Relaxed structures: amorphous B49Si18H17C16 at 2.239 g/cm³

A learned potential made each cell by melting and quenching, and DFT then relaxed it at 0 K.

A cell of the glass, at a fixed density (B55C18H19Si20), relaxed in r2SCAN+rVV10:
112
Lattice="10.1058 0 0 0 10.1058 0 0 0 10.1058" pbc="T T T"
B 6.97 0.887 0.015
B 9.863 5.15 0.021
H 5.593 3.144 0.117
C 5.102 5.689 0.073
B 6.278 9.364 0.072
B 8.016 7.498 0.399
B 4.55 9.442 0.443
Si 2.383 1.93 0.545
B 5.666 2.01 0.45
B 8.293 4.422 0.513
B 9.689 3.398 0.58
B 4.192 1.094 0.742
Si 1.144 9.744 0.681
B 8.666 6.075 1.011
C 2.479 3.828 1.186
B 0.936 4.355 1.243
Si 1.782 7.445 1.32
Si 9.03 9.063 1.283
B 7.265 9.957 1.434
B 0.301 6.045 1.515
B 6.834 1.484 1.626
B 5.419 5.91 1.608
B 5.735 8.978 1.778
B 8.457 3.341 1.858
B 5.202 1.73 2.135
B 7.774 4.97 2.108
B 4.47 0.049 2.22
H 7.774 2.308 2.212
B 0.011 3.297 2.295
B 5.514 7.344 2.534
C 6.281 5.164 2.564
H 9.425 8.527 2.619
B 6.166 0.309 2.726
H 0.504 2.348 2.779
B 0.469 4.911 2.836
B 9.148 5.936 2.771
Si 3.191 3.496 2.9
H 2.375 9.871 2.975
C 9.009 4.272 3.147
Si 3.378 6.943 3.069
C 4.95 2.935 3.196
H 9.774 0.752 3.356
C 3.383 9.987 3.389
B 5.904 4.129 3.664
H 3.326 0.848 3.919
Si 1.97 5.266 4.123
Si 6.26 7.339 4.405
B 9.755 0.792 4.538
Si 8.586 6.757 4.567
Si 6.423 0.301 4.701
H 9.427 8.294 4.781
Si 3.619 8.664 4.76
Si 2.346 2.814 4.909
H 1.795 9.663 4.878
Si 5.304 2.367 4.969
Si 8.541 3.96 4.979
H 5.766 6.182 5.185
B 6.582 4.003 5.252
B 8.25 0.547 5.437
B 9.496 9.396 5.433
B 0.935 0.06 5.469
B 0.749 1.794 5.538
B 9.148 2.138 5.526
B 5.479 8.797 5.484
B 0.853 5.641 5.811
C 9.349 5.582 5.873
H 3.958 5.858 5.954
C 3.816 2.608 6.099
H 1.118 4.415 6.339
B 2.802 8.069 6.585
B 6.488 4.717 6.741
B 1.743 6.774 6.75
B 3.426 6.498 6.815
B 0.342 9.363 6.938
B 8.702 9.734 6.927
B 1.134 0.893 7.031
B 8.384 1.429 6.976
C 5.561 8.266 7.041
B 5.49 9.741 6.962
B 3.821 1.376 7.143
B 9.995 2.14 7.07
Si 6.502 2.241 7.19
B 4.116 3.563 7.369
B 8.986 5.69 7.455
C 1.333 8.195 7.533
H 8.018 8.848 7.461
H 0.039 3.145 7.699
Si 1.595 5.006 7.73
C 7.376 5.72 7.707
B 4.22 7.784 7.742
C 2.525 0.944 7.842
C 5.231 0.893 7.77
C 5.629 3.832 7.771
B 9.712 0.624 7.916
H 4.159 6.368 7.853
Si 6.906 7.507 7.925
C 2.918 3.853 8.384
C 0.052 5.719 8.624
B 1.247 6.926 8.648
B 2.472 2.305 8.715
Si 2.378 9.351 8.753
H 9.717 0.588 9.096
Si 6.309 4.881 9.064
B 5.343 0.63 9.445
H 7.861 1.227 9.431
B 3.743 8.008 9.49
C 2.481 6.84 9.743
C 6.753 7.927 9.668
H 7.485 3.937 9.805
B 5.255 7.216 9.77
H 9.821 2.469 9.968
Si 3.284 5.02 9.992

A cell of the glass, at a fixed density (B55C18H19Si20), relaxed in r2SCAN+rVV10:
112
Lattice="10.1058 0 0 0 10.1058 0 0 0 10.1058" pbc="T T T"
B 9.572 3.533 0.106
Si 7.072 0.589 0.223
H 3.661 9.177 0.21
C 4.28 1.551 0.258
H 0.071 4.557 0.297
Si 3.342 5.069 0.644
B 6.05 4.057 0.655
C 0.861 1.165 0.854
B 9.627 1.904 0.864
B 8.343 6.93 0.89
B 8.248 3.204 1.144
B 7.538 8.548 1.091
B 5.418 1.098 1.196
C 8.17 1.643 1.234
B 6.585 7.004 1.245
B 3.787 2.536 1.426
C 4.618 3.907 1.386
H 10.077 8.786 1.384
C 7.228 4.185 1.772
B 9.121 8.261 1.838
H 3.518 9.057 1.885
B 7.528 5.746 2.083
Si 2.155 6.733 2.055
B 6.269 8.347 2.29
H 5.27 8.981 2.258
Si 1.69 0.616 2.439
B 2.527 8.686 2.423
B 9.173 6.548 2.459
H 9.969 3.687 2.626
C 5.66 1.558 2.657
C 3.056 1.98 2.715
B 0.543 5.671 2.722
B 7.814 9.145 2.685
Si 5.777 3.533 2.79
Si 7.47 1.01 2.899
B 6.298 6.707 2.916
H 5.238 6.305 3.216
C 0.527 4.198 3.351
B 8.818 7.954 3.531
B 4.371 1.604 3.574
B 7.892 6.43 3.745
B 3.016 7.77 3.837
B 7.084 7.982 3.769
Si 1.801 2.823 3.871
C 0.716 1.203 3.998
H 4.773 5.089 4.205
B 2.427 9.224 4.175
H 9.508 8.34 4.412
C 5.272 4.159 4.459
B 9.521 1.501 4.698
B 7.823 1.58 4.763
Si 9.548 4.278 4.897
H 0.775 7.116 4.934
B 1.564 0.307 5.008
B 4.239 3.154 5.038
C 8.164 5.508 5.064
H 3.414 5.617 5.124
B 3.251 6.772 5.13
B 1.776 7.73 5.152
Si 4.192 8.653 5.298
B 4.757 1.586 5.356
C 2.709 3.237 5.426
Si 6.483 8.748 5.412
C 8.933 2.643 5.557
B 6.405 1.367 5.707
Si 6.605 4.576 5.706
B 7.615 0.16 5.891
H 2.303 4.148 5.85
H 0.43 4.502 5.942
H 3.797 0.994 6.013
B 7.386 2.775 6.127
B 3.452 2.304 6.443
B 2.914 7.693 6.536
B 1.498 0.379 6.65
Si 8.675 6.291 6.725
B 1.491 8.738 6.687
H 1.252 5.646 6.822
H 3.791 4.55 6.902
C 5.825 5.674 7.034
B 8.733 0.384 7.098
Si 6.68 7.33 7.149
B 7.23 1.275 7.21
B 8.717 2.304 7.211
B 4.308 5.462 7.402
B 0.306 6.298 7.57
Si 0.308 1.426 7.818
H 8.313 5.015 7.926
B 0.536 7.952 7.881
C 3.602 2.499 8.034
B 1.615 5.351 8.023
B 2.952 6.539 8.072
B 2.306 8.059 8.165
C 6.408 0.97 8.506
B 5.627 5.115 8.5
Si 2.298 9.925 8.488
Si 9.379 9.31 8.604
Si 8.199 3.671 8.693
C 6.32 8.319 8.688
B 5.617 9.747 8.756
Si 5.302 2.441 8.892
B 1.341 6.797 8.89
B 3.481 1.336 9.046
Si 2.199 3.633 8.972
B 4.203 5.823 9.082
C 6.369 3.922 9.23
B 7.64 8.776 9.477
B 0.712 0.453 9.594
B 0.797 2.328 9.747
Si 5.531 7.039 9.75
B 4.22 10.011 9.688
H 8.754 6.525 9.95
H 1.14 6.766 10.079

A cell of the glass, at a fixed density (B56C18H20Si21), relaxed in r2SCAN+rVV10:
115
Lattice="10.2015 0 0 0 10.2015 0 0 0 10.2015" pbc="T T T"
B 7.829 2.168 0.179
B 1.428 10.043 0.241
B 1.82 1.496 0.328
H 0.366 6.292 0.331
C 1.36 6.765 0.338
H 2.398 9.353 0.38
C 3.964 4.992 0.466
H 2.951 1.808 0.558
B 5.203 7.485 0.707
C 5.417 9.066 0.816
H 7.449 6.98 0.889
B 0.595 2.583 0.954
B 6.479 6.298 1.01
B 10.151 9.291 0.988
B 9.061 2.797 1.234
B 8.217 9.799 1.235
Si 5.101 3.686 1.267
H 9.053 5.647 1.338
H 1.181 3.559 1.356
C 3.882 6.183 1.354
B 2.37 6.443 1.509
B 0.949 8.025 1.472
B 0.898 0.649 1.704
B 6.743 9.019 1.751
B 8.24 1.345 1.878
B 6.326 5.019 2.185
B 5.195 6.502 2.155
B 9.901 1.786 2.324
Si 9.055 4.501 2.275
B 9.437 0.13 2.387
Si 4.536 9.71 2.363
H 1.714 0.44 2.558
Si 4.615 1.928 2.716
H 8.896 7.081 2.717
C 1.6 7.834 2.923
C 1.962 6.267 2.985
C 6.281 8.589 3.172
Si 6.923 2.109 3.278
B 7.395 4.158 3.327
C 5.229 7.569 3.256
H 10.194 2.264 3.378
B 3.055 8.688 3.398
Si 0.802 4.881 3.585
B 8.961 7.587 3.792
B 3.207 6.162 3.91
B 9.225 9.481 3.899
B 2.172 3.527 4.044
B 0.406 8.164 3.98
C 4.066 7.483 4.137
B 3.573 2.827 4.188
B 7.464 8.563 4.238
B 3.352 4.655 4.713
Si 6.76 5.247 4.923
Si 2.414 9.961 4.921
C 0.617 9.357 4.953
Si 8.16 3.122 5.093
B 7.869 6.998 5.05
B 4.904 2.495 5.178
B 9.73 6.817 5.241
B 7.906 9.989 5.157
B 7.052 1.27 5.302
B 4.964 4.251 5.269
C 0.612 5.606 5.345
B 9.664 0.063 5.538
Si 2.179 2.016 5.521
B 2.242 5.632 5.719
Si 4.189 7.668 5.983
B 7.148 8.406 5.963
H 0.193 4.882 6.067
B 5.461 1.258 6.165
Si 10.092 1.961 6.175
B 3.73 4.68 6.447
C 3.311 9.325 6.436
B 4.839 9.826 6.502
H 5.033 4.511 6.57
B 8.629 7.426 6.582
Si 0.226 8.308 6.565
C 3.281 6.204 6.749
C 5.731 8.483 6.698
Si 8.473 9.46 6.991
Si 7.362 4.519 7.114
Si 7.091 2.195 7.194
H 8.837 4.574 7.352
Si 3.085 3.044 7.476
H 8.637 6.794 7.596
B 2.623 8.862 7.746
H 1.047 4.164 7.969
C 1.071 8.463 8.149
H 2.187 0.645 8.171
Si 4.844 1.558 8.162
B 10.01 1.656 8.301
B 3.227 6.521 8.252
C 5.855 8.326 8.272
H 6.807 7.82 8.486
B 9.006 0.133 8.607
C 1.737 3.67 8.68
B 8.318 1.666 8.766
C 3.26 8.021 8.856
B 1.335 0.818 8.991
B 4.687 7.529 9.033
H 5.666 2.645 9.185
B 1.855 7.499 9.205
B 0.326 9.527 9.159
H 9.324 3.975 9.289
B 0.965 2.47 9.388
Si 5.868 9.881 9.397
Si 6.792 4.937 9.51
Si 2.526 5.12 9.5
H 8.138 5.576 9.454
H 8.508 8.13 9.584
B 9.424 2.854 9.663
B 7.729 0.381 9.811
B 5.016 6.062 9.814
B 8.894 9.219 9.896
B 6.434 3.091 10.157

A cell of the glass, at a fixed density (B55C18H19Si20), relaxed in r2SCAN+rVV10:
112
Lattice="10.1058 0 0 0 10.1058 0 0 0 10.1058" pbc="T T T"
B 2.107 0.721 0.049
Si 6.821 10.091 0.003
C 1.006 9.719 0.145
B 9.625 10.097 0.239
C 0.43 4.749 0.294
Si 0.807 6.633 0.278
H 3.995 6.655 0.283
B 4.553 5.584 0.35
B 4.348 2.252 0.455
B 7.102 4.447 0.498
H 8.255 4.679 0.507
B 3.726 3.972 0.576
B 6.304 2.71 0.759
H 2.569 3.999 0.825
C 5.631 8.876 0.829
C 3.324 1.054 0.937
Si 9.054 1.707 0.931
C 7.209 1.484 1.204
B 6.08 5.649 1.217
B 8.43 8.281 1.23
C 9.759 7.486 1.457
B 0.787 8.819 1.543
Si 4.082 9.56 1.514
Si 2.561 7.8 1.636
B 4.901 3.141 1.785
Si 0.138 3.595 1.815
Si 6.511 7.522 1.855
B 6.303 4.133 2.008
B 4.75 4.88 1.988
Si 6.647 0.49 2.61
B 3.292 1.096 2.603
H 9.084 4.101 2.579
B 9.539 8.307 2.671
B 7.79 8.882 2.791
H 0.622 5.66 2.865
H 6.934 3.944 3.001
B 4.518 2.242 3.144
C 1.441 3.386 3.147
C 4.864 0.556 3.186
B 2.751 2.524 3.539
B 1.328 4.948 3.531
Si 0.991 9.293 3.624
H 8.546 5.397 3.677
B 2.064 0.874 3.832
B 6.875 7.885 3.845
Si 4.185 4.912 3.943
Si 2.638 7.524 3.915
B 1.032 2.302 4.193
C 2.535 5.721 4.247
B 8.653 8.253 4.219
C 3.982 3.087 4.433
Si 7.738 6.188 4.627
B 4.805 10.01 4.641
H 0.459 4.966 4.67
C 9.663 9.831 4.753
B 5.799 8.558 4.976
H 2.249 0.551 5.107
B 3.942 8.342 5.2
B 1.567 5.295 5.291
B 9.22 1.066 5.353
C 0.058 2.355 5.436
B 3.32 10.074 5.495
Si 5.799 5.383 5.637
B 4.71 2.633 5.723
B 6.098 0.043 5.819
B 8.996 7.27 5.834
B 9.115 8.903 5.782
B 7.502 1.15 5.855
B 4.602 0.959 6.07
B 5.312 7.326 6.181
B 7.066 2.774 6.358
Si 8.946 3.503 6.371
C 5.726 3.604 6.534
H 1.657 8.583 6.48
C 6.36 8.613 6.548
B 2.811 8.858 6.581
B 8.523 0.097 6.898
Si 1.196 2.985 6.861
B 1.596 4.989 6.894
B 7.921 8.524 6.94
B 3.833 7.52 7.044
Si 0.259 6.529 7.119
B 3.405 0.346 7.188
B 7.029 0.977 7.386
H 9.454 0.5 7.544
B 5.198 10.072 7.564
B 0.035 4.575 7.665
B 5.311 8.175 7.725
Si 3.057 5.866 7.945
H 0.997 9.647 7.946
B 3.802 8.985 8.032
B 5.363 3.61 8.151
Si 2.503 1.736 8.358
C 6.119 0.804 8.59
H 6.423 5.903 8.592
H 5.844 7.662 8.642
H 7.745 3.284 8.703
C 0.326 7.49 8.733
Si 8.573 7.884 8.739
Si 9.372 2.652 8.755
B 0.85 8.956 8.9
B 3.981 2.952 8.984
B 4.25 4.685 9.017
B 5.524 2.199 9.145
H 3.394 8.867 9.147
C 0.035 4.294 9.203
H 2.353 6.412 9.162
H 7.943 6.632 9.18
B 6.678 3.492 9.314
B 5.965 5.122 9.341
C 8.39 9.181 10.03
H 5.245 8.294 10.089

A cell of the glass, at a fixed density (B55C18H19Si20), relaxed in r2SCAN+rVV10:
112
Lattice="10.1058 0 0 0 10.1058 0 0 0 10.1058" pbc="T T T"
C 8.63 5.522 0.023
Si 10.081 8.884 0.001
B 1.768 7.103 0.102
B 1.203 2.513 0.447
B 4.121 1.165 0.53
C 8.405 8.22 0.541
B 8.583 1.454 0.626
Si 6.201 6.33 0.579
C 4.633 7.278 0.596
H 5.215 3.55 0.697
B 7.407 9.323 0.782
B 6.899 1.889 0.871
B 8.026 3.048 0.935
B 0.647 4.047 0.906
Si 3.272 5.941 0.876
C 1.479 8.483 0.997
C 2.516 9.605 1.206
H 9.193 0.758 1.421
B 4.705 3.267 1.734
Si 8.407 4.754 1.724
Si 4.122 8.552 1.916
C 4.186 1.744 1.98
B 1.547 2.144 2.132
B 1.815 7.408 2.063
C 6.746 5.646 2.228
B 7.976 8.309 2.156
C 0.078 4.56 2.342
B 1.891 0.411 2.424
B 3.651 4.533 2.363
H 0.781 6.82 2.427
Si 5.954 1.762 2.675
Si 6.234 9.395 2.788
H 8.687 8.971 2.87
B 2.541 3.368 2.997
B 7.354 6.894 2.953
B 3.051 1.645 3.077
B 0.753 3.386 3.083
Si 5.656 4.497 3.18
C 3.039 7.635 3.159
B 0.509 5.803 3.293
Si 0.067 1.369 3.365
H 8.709 1.553 3.501
Si 3.223 5.918 3.718
H 9.748 6.516 3.7
B 1.008 9.757 3.738
H 0.416 8.736 3.854
B 2.553 0.151 4.088
C 1.659 3.835 4.296
B 2.895 8.656 4.379
C 1.608 5.337 4.456
C 7.556 6.753 4.489
B 6.274 2.448 4.62
B 2.972 2.994 4.66
C 6.344 3.993 4.837
H 9.141 4.386 4.834
H 8.274 7.478 4.876
B 1.171 0.78 5.038
H 6.588 6.984 4.973
B 1.335 2.567 5.244
H 3.817 3.656 5.178
Si 7.886 5.08 5.207
B 2.808 1.418 5.264
Si 6.394 9.649 5.32
H 4.534 6.236 5.442
C 6.177 1.388 5.71
H 0 6.848 6.035
B 3.223 8.367 6.008
H 0.698 0.36 6.066
Si 1.204 5.98 6.185
H 0.855 2.842 6.294
H 9.01 1.788 6.372
B 6.233 4.339 6.419
B 4.296 7.028 6.382
B 4.944 8.681 6.427
B 4.982 1.872 6.64
C 3.569 1.188 6.665
Si 8.203 8.991 6.893
C 7.437 5.154 6.984
B 2.66 7.02 7.041
B 3.677 9.752 7.122
B 6.672 1.757 7.257
H 2.932 1.726 7.394
B 8.424 1.994 7.395
B 2.277 8.685 7.481
B 5.636 3.236 7.63
Si 0.383 9.253 7.598
B 5.425 7.501 7.683
Si 0.593 4.456 7.798
Si 7.335 6.915 7.824
B 7.487 3.689 7.855
B 4.026 6.462 8.021
B 7.702 0.517 8.05
B 5.036 9.191 8.164
B 9.162 3.181 8.372
B 6.101 0.346 8.587
Si 4.483 4.557 8.609
H 10.101 8.009 8.718
B 2.737 7.532 8.763
B 3.367 9.267 8.824
B 9.15 1.34 8.975
C 0.303 0.368 9.056
B 4.412 7.815 9.168
Si 2.197 3.979 9.49
B 8.253 4.068 9.58
B 1.567 1.041 9.718
H 5.667 5.095 9.745
Si 0.346 5.762 9.692
B 7.893 6.897 9.77
B 7.276 0.554 9.856
B 5.69 1.258 9.939
C 2.95 0.273 9.998
B 9.46 2.781 10.079

A cell of the glass, at a fixed density (B55C18H19Si21), relaxed in r2SCAN+rVV10:
113
Lattice="10.1733 0 0 0 10.1733 0 0 0 10.1733" pbc="T T T"
C 8.721 5.729 0.173
B 5.102 8.064 0.207
B 1.058 1.334 0.258
B 8.568 0.335 0.394
H 0.711 6.697 0.473
H 5.881 1.734 0.621
B 9.034 2.583 0.738
H 7.793 6.029 0.682
H 7.592 8.251 0.681
H 6.02 8.583 0.739
B 2.079 8.694 0.736
B 8.675 8.737 0.727
C 3.624 9.265 0.659
C 5.544 2.751 0.844
C 9.834 1.273 0.856
H 6.436 3.381 0.936
H 9.335 5.245 0.938
B 2.922 6.08 0.925
B 4.677 6.473 0.852
H 7.578 0.688 1.03
H 0.517 4.186 1.332
B 3.636 7.739 1.387
H 5.377 6.04 1.739
Si 2.436 1.971 1.814
H 5.053 2.751 1.821
H 8.513 3.089 1.803
C 1.299 9.391 1.932
B 0.653 0.74 1.99
Si 9.768 8.812 2.301
Si 3.65 0.087 2.353
B 0.973 4.388 2.421
B 2.449 5.333 2.433
H 7.056 8.054 2.734
B 2.449 3.643 2.835
H 0.361 6.901 2.998
B 2.129 9.311 3.346
C 0.985 1.502 3.407
Si 3.528 7.86 3.392
Si 8.267 3.86 3.472
B 0.923 5.944 3.514
B 1.019 3.086 3.647
B 9.702 0.801 3.696
B 10.08 4.462 3.735
B 3.505 4.598 3.778
Si 6.43 5.281 3.764
Si 5.456 9.92 3.815
C 5.012 4.106 3.932
B 6.914 8.371 3.887
B 2.719 6.173 3.97
B 8.498 1.858 4.118
C 9.571 9.407 4.059
B 1.992 0.612 4.377
B 5.165 8.11 4.564
B 0.906 9.389 4.623
B 5.125 2.736 4.676
B 8.232 9.012 4.826
Si 6.872 1.174 4.921
B 2.318 3.569 4.855
B 6.39 6.967 4.901
B 0.538 3.668 5.197
B 0.141 5.392 5.15
Si 3.373 1.944 5.271
B 8.073 2.902 5.335
B 1.617 6.286 5.292
B 5.645 4.25 5.429
B 2.978 5.166 5.389
B 7.353 4.344 5.574
H 9.335 5.861 5.63
C 4.893 9.342 5.647
B 9.651 2.758 6.047
B 6.438 2.856 5.998
B 1.44 9.937 6.09
B 1.495 4.744 6.152
B 6.517 5.746 6.224
B 7.856 9.522 6.442
Si 1.302 7.835 6.536
B 6.138 10.165 6.455
Si 6.019 8.091 6.692
Si 3.356 9.865 6.657
Si 4.441 5.04 6.845
C 3.817 1.433 7.054
B 5.369 1.332 7.222
H 8.337 6.965 7.326
C 9.508 2.265 7.445
Si 0.306 0.593 7.593
C 6.214 2.574 7.593
Si 9.429 7.939 7.671
C 8.805 9.74 7.761
H 9.131 4.711 8.047
C 5.476 3.771 8.13
Si 1.462 4.314 8.203
B 2.51 7.505 8.228
Si 6.598 5.312 8.344
B 3.898 6.273 8.339
C 3.424 8.886 8.259
Si 7.899 1.997 8.416
B 4.786 7.91 8.413
Si 2.808 2.235 8.451
B 9.748 3.568 8.483
C 8.062 0.165 8.977
H 7.066 9.89 9.04
C 1.652 0.764 9.107
H 5.139 0.201 9.221
B 8.328 4.693 9.207
B 2.404 5.934 9.201
B 5.254 6.487 9.372
B 4.453 9.428 9.421
B 2.611 9.659 9.4
C 8.59 3.212 9.629
Si 4.455 3.469 9.677
B 3.946 5.374 9.878
Si 9.533 7.328 9.922
B 1.725 7.227 10.131
